Relaxed structures from a DFT study of the aqueous cleavage of the Si-C bond of Si(OH)3-CH2CH2SiH3 (a cluster model of SiC or SiCO) by HF2⁻; 3 further explicit waters

They can include metastable forms and fragments. Learned potentials proposed many of the starting structures.

The reactants' complex (2 C, 2 F, 17 H, 6 O and 2 Si atoms, charge -1, singlet), relaxed in B3LYP-D4 in a continuum of water:
29
pbc="F F F"
O -0.662 -0.308 -1.414
Si -0.477 0.834 -0.242
O 1.045 0.696 0.403
O -0.607 2.335 -0.888
C -1.792 0.649 1.056
C -1.724 -0.701 1.808
Si -3.06 -0.902 3.107
F 1.173 -2.199 -1.665
F 2.957 -1.228 -2.762
O 3.005 1.241 -1.531
O 1.746 -1.865 0.914
O 1.245 2.9 -2.794
H 0.017 -1.02 -1.522
H 3.049 0.384 -2.005
H 0.022 2.578 -1.617
H -1.702 1.491 1.765
H -2.776 0.769 0.569
H -0.746 -0.82 2.307
H -1.806 -1.545 1.101
H -4.411 -0.82 2.488
H -2.965 0.177 4.129
H -2.95 -2.211 3.806
H 2.143 -1.688 -2.271
H 2.389 1.069 -0.784
H 1.952 2.3 -2.439
H 1.542 -2.132 -0.016
H 1.066 -2.293 1.456
H 1.322 -0.213 0.694
H 1.001 2.522 -3.653

The products' complex (2 C, 2 F, 17 H, 6 O and 2 Si atoms, charge -1, singlet), relaxed in B3LYP-D4 in a continuum of water:
29
pbc="F F F"
O -2.26 1.457 1.091
Si -1.077 1.227 2.179
O -0.413 -0.249 2.057
O 0.023 2.413 2.234
C 0.747 -1.172 -1.333
C 0.15 -2.459 -0.745
Si -1.713 -2.589 -0.919
F 2.15 2.124 0.927
F -1.871 1.288 3.585
O 2.238 -0.322 1.755
O 1.132 2.475 -1.429
O -1.486 1.746 -1.442
H -1.989 1.553 0.133
H 0.578 -0.337 1.972
H 0.891 2.326 1.715
H 1.845 -1.156 -1.235
H 0.509 -1.066 -2.405
H 0.591 -3.348 -1.229
H 0.398 -2.541 0.328
H -2.223 -3.837 -0.29
H -2.402 -1.436 -0.28
H -2.106 -2.606 -2.355
H 0.357 -0.281 -0.819
H 2.475 -0.915 1.026
H 2.314 0.601 1.38
H 1.557 2.319 -0.537
H 1.625 1.914 -2.046
H -1.519 0.879 -1.872
H -0.522 1.993 -1.443

An intermediate (2 C, 2 F, 17 H, 6 O and 2 Si atoms, charge -1, singlet), relaxed in B3LYP-D4 in a continuum of water:
29
pbc="F F F"
O -0.759 0.376 2.623
Si -0.213 -0.398 1.388
O 1.259 -1.042 1.484
O -1.239 -1.109 0.399
C -2.243 2.554 -0.921
C -1.342 1.627 -1.75
Si 0.367 1.412 -1.06
F 0.433 1.116 4.522
F -0.477 -2.643 -1.334
O 1.937 -2.704 -0.395
O -0.49 -1.533 -3.729
O 2.742 -0.3 3.839
H -0.109 0.786 3.658
H 1.043 -2.787 -0.833
H -0.932 -1.772 -0.349
H -2.403 2.154 0.094
H -1.806 3.56 -0.818
H -1.215 2.015 -2.777
H -1.789 0.624 -1.854
H 1.154 2.658 -0.921
H 0.215 1.023 0.429
H 1.166 0.316 -1.644
H -3.231 2.665 -1.395
H 2.144 -3.588 -0.055
H 2.009 0.236 4.202
H 0.296 -0.968 -3.761
H -0.468 -1.939 -2.825
H 1.578 -1.704 0.781
H 2.372 -0.635 2.999
